Relaxed structures: Im-3m Na(100) on Pm-3m TiTc(110)

3 cells of Na(100) on 4 of TiTc(110), with [01-1] along [001]; the film is strained by +4.4% and −1.6% in the plane and −1.1% along its normal. The learned potential PET-MAD placed the film on the substrate, for up to three pairs of terminations. DFT then relaxed up to 6 Å on each side of the interface, with the rest of the substrate held and the rest of the film rigid, and the same atoms of each slab alone.

The interface (Na18Tc24Ti24), relaxed in r2SCAN+rVV10:
66
Lattice="-6.1761 0 0 -3.088 -8.7343 0 0 0 38.4" pbc="T T F"
Tc -7.718 -4.369 7.515
Tc -4.63 -4.369 7.515
Tc -4.63 -0.002 7.515
Tc -1.542 -0.002 7.515
Ti -6.174 -6.556 7.576
Ti -3.086 -6.556 7.576
Ti -6.174 -2.189 7.576
Ti -3.086 -2.189 7.576
Tc -7.717 -6.552 9.644
Tc -4.629 -6.552 9.644
Tc -4.629 -2.185 9.644
Tc -1.541 -2.185 9.644
Ti -6.172 -4.368 9.663
Ti -3.084 -4.368 9.663
Ti -6.172 -0.001 9.663
Ti -3.084 -0.001 9.663
Ti -6.178 -6.551 11.823
Ti -3.09 -6.551 11.823
Tc -4.632 -4.368 11.82
Tc -1.544 -4.368 11.82
Ti -6.178 -2.184 11.823
Ti -3.09 -2.184 11.823
Tc -4.632 -0.001 11.82
Tc -1.544 -0.001 11.82
Tc -7.723 -6.553 13.988
Tc -4.631 -6.553 13.989
Ti -6.177 -4.367 13.967
Ti -3.089 -4.368 13.961
Tc -4.63 -2.183 13.988
Tc -1.547 -2.183 13.989
Ti -3.088 0 13.964
Ti 0 -0.001 13.965
Ti -6.176 -6.571 16.141
Ti -3.088 -6.549 16.142
Ti -6.175 -2.165 16.142
Ti -3.088 -2.185 16.142
Tc -4.627 -4.367 16.161
Tc -1.551 -4.368 16.16
Tc -4.63 0 16.174
Tc -1.542 -0.001 16.173
Ti -6.184 -4.372 18.165
Ti -3.094 -4.364 18.244
Ti -3.083 -8.662 18.25
Ti -3.08 -0.074 18.25
Tc -7.668 -6.559 18.363
Tc -4.668 -6.55 18.365
Tc -4.673 -2.18 18.37
Tc -1.489 -2.179 18.361
Na -3.024 -6.269 20.985
Na -5.86 -4.336 21.045
Na -3.021 -2.415 20.988
Na -6.114 -7.646 21.245
Na -6.105 -1.028 21.258
Na -1.97 -4.342 23.499
Na -8.67 -7.535 24.492
Na -2.493 -1.093 24.493
Na -5.13 -4.221 24.665
Na -5.466 -7.185 26.855
Na -2.378 -4.273 26.855
Na -5.466 -1.362 26.855
Na -8.566 -7.199 28.913
Na -5.479 -4.288 28.913
Na -2.39 -1.377 28.913
Na -5.478 -7.195 30.978
Na -2.39 -4.284 30.978
Na -5.478 -1.373 30.978

The strained slab of Im-3m Na(100) alone (Na18), relaxed in r2SCAN+rVV10:
18
Lattice="-6.1761 0 0 -3.088 -8.7343 0 0 0 24" pbc="T T F"
Na -8.585 -7.196 6.832
Na -5.497 -4.284 6.832
Na -2.409 -1.373 6.832
Na -5.501 -7.194 8.942
Na -2.413 -4.282 8.942
Na -5.501 -1.371 8.942
Na -8.59 -7.194 10.98
Na -5.502 -4.283 10.98
Na -2.414 -1.372 10.98
Na -5.498 -7.191 13.045
Na -2.41 -4.28 13.045
Na -5.499 -1.369 13.045
Na -8.598 -7.206 15.102
Na -5.511 -4.295 15.102
Na -2.422 -1.383 15.102
Na -5.51 -7.202 17.168
Na -2.422 -4.291 17.168
Na -5.51 -1.379 17.168
